Relaxed crystal structures

Ba2Si5Se12 (P1), relaxed in r2SCAN+rVV10:
{"group": "P1", "cell": {"a": 8.359, "b": 8.161, "c": 8.226, "alpha": 72.73, "beta": 72.39, "gamma": 74.59}, "sites": [["Ba", "1a", 0, 0, 0], ["Ba", "1a", 0.4878, 0.4813, 0.467], ["Si", "1a", 0.926, 0.5131, 0.643], ["Si", "1a", 0.1705, 0.423, 0.9744], ["Si", "1a", 0.6614, 0.9442, 0.4889], ["Si", "1a", 0.0136, 0.146, 0.4053], ["Si", "1a", 0.5249, 0.6605, 0.9218], ["Se", "1a", 0.3489, 0.2089, 0.8757], ["Se", "1a", 0.8415, 0.6971, 0.4001], ["Se", "1a", 0.9202, 0.3558, 0.1756], ["Se", "1a", 0.4265, 0.8377, 0.6805], ["Se", "1a", 0.2026, 0.9334, 0.3171], ["Se", "1a", 0.6919, 0.4091, 0.8281], ["Se", "1a", 0.6199, 0.7703, 0.0743], ["Se", "1a", 0.1198, 0.2732, 0.5643], ["Se", "1a", 0.5936, 0.128, 0.2571], ["Se", "1a", 0.0737, 0.6438, 0.7478], ["Se", "1a", 0.269, 0.5845, 0.1019], ["Se", "1a", 0.7727, 0.0798, 0.6273]]}

BaSi3P2Se4 (C2), relaxed in r2SCAN+rVV10:
{"group": "C2", "cell": {"a": 11.028, "b": 5.333, "c": 8.665, "beta": 104.63}, "sites": [["Ba", "2a", 0, 0, 0], ["Si", "4c", 0.275, 0.6681, 0.3653], ["Si", "2b", 0, 0.6765, 0.5], ["P", "4c", 0.1309, -0.0671, 0.416], ["Se", "4c", 0.1975, 0.4937, 0.1292], ["Se", "4c", 0.4143, -0.0691, 0.2854]]}

BaSi3P2Se4 (C2), relaxed in r2SCAN:
{"group": "C2", "cell": {"a": 11.092, "b": 5.374, "c": 8.765, "beta": 105.13}, "sites": [["Ba", "2a", 0, 0, 0], ["Si", "4c", 0.2742, 0.6623, 0.3662], ["Si", "2b", 0, 0.6699, 0.5], ["P", "4c", 0.1311, -0.0759, 0.4182], ["Se", "4c", 0.1953, 0.4938, 0.1306], ["Se", "4c", 0.4123, -0.0752, 0.288]]}

BaSi3P4Se (I212121), relaxed in r2SCAN+rVV10:
{"group": "I2_12_12_1", "cell": {"a": 5.055, "b": 10.597, "c": 14.665}, "sites": [["Ba", "4b", 0.25, 0.4082, 0], ["Se", "4b", 0.25, 0.8761, 0], ["P", "8d", 0.2678, 0.1245, 0.1504], ["P", "8d", 0.2558, 0.6129, 0.165], ["Si", "4a", 0.0472, 0, 0.25], ["Si", "4c", 0, 0.25, 0.7596], ["Si", "4c", 0, 0.25, 0.4048]]}

BaSi3P2Se4 (C2/c), relaxed in r2SCAN+rVV10:
{"group": "C2/c", "cell": {"a": 11.039, "b": 5.323, "c": 17.34, "beta": 104.58}, "sites": [["Ba", "4a", 0, 0, 0], ["Si", "8f", 0.2749, 0.6617, 0.1826], ["Si", "4e", 0, 0.6699, 0.25], ["P", "8f", 0.1308, 0.927, 0.2079], ["Se", "8f", 0.1973, 0.4867, 0.0648], ["Se", "8f", 0.4139, 0.9255, 0.1426]]}

BaSi3P2Se4 (P21), relaxed in r2SCAN+rVV10:
{"group": "P2_1", "cell": {"a": 7.949, "b": 5.286, "c": 11.888, "beta": 98.33}, "sites": [["Ba", "2a", 0.7034, 0, 0.8724], ["Se", "2a", 0.8853, 0.4229, 0.0571], ["Se", "2a", 0.4583, 0.5066, 0.8845], ["Se", "2a", 0.5774, 0.4582, 0.6108], ["Se", "2a", -0.0028, 0.4403, 0.7384], ["P", "2a", 0.8524, -0.0434, 0.5524], ["P", "2a", 0.3083, -0.0317, 0.6783], ["Si", "2a", 0.2211, 0.7053, 0.8108], ["Si", "2a", 0.0845, 0.2091, 0.5951], ["Si", "2a", 0.352, 0.7129, 0.5362]]}
